Relaxed structures from a DFT study of the aqueous cleavage of the Si-C bond of SiF3-CH3 (a cluster model of a low-k organosilicate) by water (helped by ethylenediamine); 3 further explicit waters

They can include metastable forms and fragments. Learned potentials proposed many of the starting structures.

The reactants' complex (3 C, 3 F, 19 H, 2 N, 4 O and 1 Si atoms, singlet), relaxed in B3LYP-D4 in a continuum of water:
32
pbc="F F F"
F -1.535 -1.819 -0.389
Si -2.693 -0.766 -0.077
F -2.173 0.107 1.16
F -3.913 -1.626 0.493
C -3.142 0.246 -1.515
O -1.596 -2.84 2.854
N 0.907 0.062 -1.93
C 0.609 1.394 -1.377
C 1.857 2.085 -0.845
N 2.416 1.404 0.333
O 0.563 1.075 2.302
O 1.725 -1.997 -0.324
O 0.815 -1.684 2.264
H -3.944 0.951 -1.244
H -3.496 -0.399 -2.335
H -2.268 0.818 -1.863
H -2.158 -2.113 3.162
H -0.736 -2.408 2.622
H 0.058 -0.344 -2.329
H 1.561 0.153 -2.712
H -0.118 1.275 -0.559
H 0.145 2.055 -2.132
H 1.583 3.11 -0.548
H 2.597 2.174 -1.664
H 2.766 0.479 0.08
H 3.222 1.924 0.686
H -0.297 1.183 1.87
H 1.246 1.226 1.566
H 1.455 -1.206 -0.895
H 2.694 -1.996 -0.334
H 1.134 -1.819 1.338
H 0.715 -0.705 2.341

The products' complex (3 C, 3 F, 19 H, 2 N, 4 O and 1 Si atoms, singlet), relaxed in B3LYP-D4 in a continuum of water:
32
pbc="F F F"
F 3.895 1.863 -0.043
Si 2.334 1.387 0.192
F 2.153 1.243 -1.499
F 2.553 1.621 1.875
C -1.709 1.582 2.427
O 1.129 2.563 0.168
N -1.417 -0.914 -0.225
C -1.298 -1.833 -1.392
C -0.07 -1.571 -2.249
N 1.191 -1.848 -1.55
O -1.178 1.765 -1.067
O 0.26 -1.39 2.055
O 2.025 -0.22 0.442
H -2.11 2.535 2.052
H -1.674 1.604 3.526
H -2.358 0.758 2.098
H 1.715 -0.775 -0.348
H 0.924 2.917 1.046
H -0.738 -1.128 0.538
H -2.347 -0.999 0.199
H -1.301 -2.863 -1.006
H -2.198 -1.695 -2.006
H -0.065 -0.52 -2.577
H -0.188 -2.191 -3.156
H 1.209 -2.82 -1.23
H -1.306 0.091 -0.511
H -0.361 2.115 -0.634
H -1.902 2.294 -0.698
H 0.548 -2.308 2.164
H 1.013 -0.936 1.592
H 1.967 -1.759 -2.21
H -0.698 1.43 2.029

An intermediate (3 C, 3 F, 19 H, 2 N, 4 O and 1 Si atoms, singlet), relaxed in B3LYP-D4 in a continuum of water:
32
pbc="F F F"
F -0.78 1.747 -3.194
Si 0.18 1.277 -1.932
F 1.428 0.924 -3.06
F -1.232 1.579 -0.886
C 1.162 2.57 -1.007
O 1.762 0.258 2.176
N -1.674 -1.497 0.129
C -1.454 -1.515 1.582
C -1.801 -0.19 2.239
N -0.934 0.929 1.775
O 0.591 -2.371 -3.266
O 0.158 -0.333 -1.475
O 2.377 -1.123 -0.097
H 1.172 2.34 0.07
H 2.201 2.655 -1.355
H 0.678 3.555 -1.116
H 0.085 0.71 1.915
H 2.339 1.037 2.188
H -2.646 -1.252 -0.077
H -1.539 -2.439 -0.244
H -0.396 -1.76 1.772
H -2.061 -2.286 2.088
H -2.844 0.091 2.034
H -1.674 -0.276 3.327
H -1.137 1.785 2.303
H 1.265 -2.072 -3.893
H 0.465 -1.607 -2.653
H 2.036 -0.252 1.371
H -1.082 1.154 0.768
H -0.573 -0.659 -0.849
H 1.589 -0.894 -0.65
H 2.336 -2.084 0.018

An intermediate (3 C, 3 F, 19 H, 2 N, 4 O and 1 Si atoms, singlet), relaxed in B3LYP-D4 in a continuum of water:
32
pbc="F F F"
F -1.364 0.622 0.382
Si -0.524 0.847 1.945
F -1.044 -0.842 2.28
F -2.064 1.313 2.613
C -0.002 2.646 1.53
O 0.284 0.848 3.511
N -0.221 0.597 -2.031
C -0.215 -0.779 -2.601
C 0.76 -1.717 -1.913
N 0.431 -1.987 -0.489
O -2.227 -2.42 0.513
O 2.237 1.359 -0.872
O 0.938 0.119 1.1
H -0.08 2.866 0.453
H -0.617 3.392 2.061
H 1.048 2.828 1.818
H -0.568 -2.248 -0.343
H 0.037 0.078 4.039
H -0.705 1.246 -2.661
H -0.711 0.635 -1.102
H 0.076 -0.704 -3.657
H -1.243 -1.165 -2.552
H 0.742 -2.671 -2.456
H 1.784 -1.32 -1.95
H 0.998 -2.768 -0.142
H 0.743 0.964 -1.858
H -1.903 -1.768 1.183
H -2.925 -1.956 0.027
H 1.794 0.965 -0.065
H 2.313 2.306 -0.684
H 0.636 -1.151 0.154
H 1.591 -0.135 1.767
